Relaxed structures: In0.5625Ga0.4375As/Al0.625Ga0.375As0.6875Sb0.3125 on In0.375Al0.625As(001)

Each layer is strained to the substrate's lattice, and an alloy is one quasirandom cell.

A superlattice of the two layers (Al15As42Ga20In13Sb6), relaxed in r2SCAN:
96
Lattice="8.235 0 0 0 8.235 0 0 0 35.2972" pbc="T T T"
Ga 4.129 4.124 0.663
In 4.132 8.226 0.714
In 8.21 0.054 0.831
In 8.217 4.057 0.756
As 6.058 4.101 2.232
As 2.172 4.18 2.164
As 2.085 8.16 2.341
As 6.138 0.022 2.413
Ga 6.125 2.12 3.734
Ga 2.079 6.112 3.682
Ga 6.15 6.122 3.684
In 2.095 2.113 3.769
As 4.117 6.082 5.097
As 8.229 6.072 5.059
As 8.114 2.166 5.186
As 4.23 2.155 5.264
Ga 4.153 4.169 6.642
Ga 8.194 4.16 6.617
In 8.189 8.199 6.637
In 4.153 8.186 6.66
As 2.055 4.131 7.961
As 6.177 4.229 8.083
As 2.059 0.008 8.18
As 6.166 8.133 8.299
In 2.085 2.139 9.677
In 6.159 2.126 9.683
In 2.083 6.116 9.675
Ga 6.166 6.116 9.672
As 8.132 6.14 11.11
As 0.006 2.077 11.24
As 4.234 6.058 11.204
As 4.123 2.185 11.332
In 4.162 8.199 12.738
In 8.191 8.181 12.736
Ga 4.17 4.165 12.791
In 8.201 4.156 12.788
As 2.158 4.243 14.215
As 2.057 8.107 14.271
As 6.096 4.125 14.354
As 6.179 8.231 14.406
In 2.067 2.072 15.678
Ga 2.086 6.16 15.749
Ga 6.169 2.069 15.758
Ga 6.158 6.167 15.774
As 0.01 6.161 17.146
As 4.192 2.047 17.197
As 8.165 2.07 17.205
As 4.114 6.18 17.178
Ga 4.131 4.105 18.541
Al 4.124 0.007 18.564
Ga 8.225 4.13 18.576
Ga 8.232 8.221 18.567
As 2.083 4.099 19.936
As 2.076 0.015 19.971
As 6.162 0 19.957
As 6.156 4.117 19.958
Al 6.164 2.061 21.349
Al 2.157 6.15 21.312
Al 6.087 6.173 21.309
Al 2.073 2.082 21.378
As 8.218 2.092 22.732
As 4.136 2.075 22.786
As 4.132 6.149 22.797
Sb 8.231 6.151 22.806
Al 0.003 0.138 24.198
Al 4.213 4.107 24.244
Al 4.123 8.23 24.153
Ga 8.149 4.001 24.3
Sb 2.062 0.045 25.792
Sb 6.179 0.027 25.787
Sb 2.055 4.073 25.788
As 6.178 4.066 25.778
Ga 6.268 6.073 27.232
Ga 1.945 6.172 27.317
Al 6.173 2.15 27.35
Al 2.066 2.064 27.461
As 4.145 2.08 28.771
As 8.212 2.074 28.793
Sb 4.13 6.157 28.756
As 8.206 6.157 28.783
Ga 8.206 0.004 30.201
Al 4.138 0.117 30.224
Ga 8.232 4.113 30.216
Ga 4.116 4.018 30.253
As 2.079 0.037 31.597
As 6.15 0.044 31.635
As 2.06 4.083 31.625
As 6.171 4.079 31.622
Al 2.179 6.176 32.942
Al 6.055 6.168 32.93
Al 2.055 2.061 33.063
Al 6.178 2.071 33.079
As 0.003 2.034 34.425
As 4.129 6.098 34.446
Sb 8.224 6.198 34.361
As 4.113 2.137 34.472
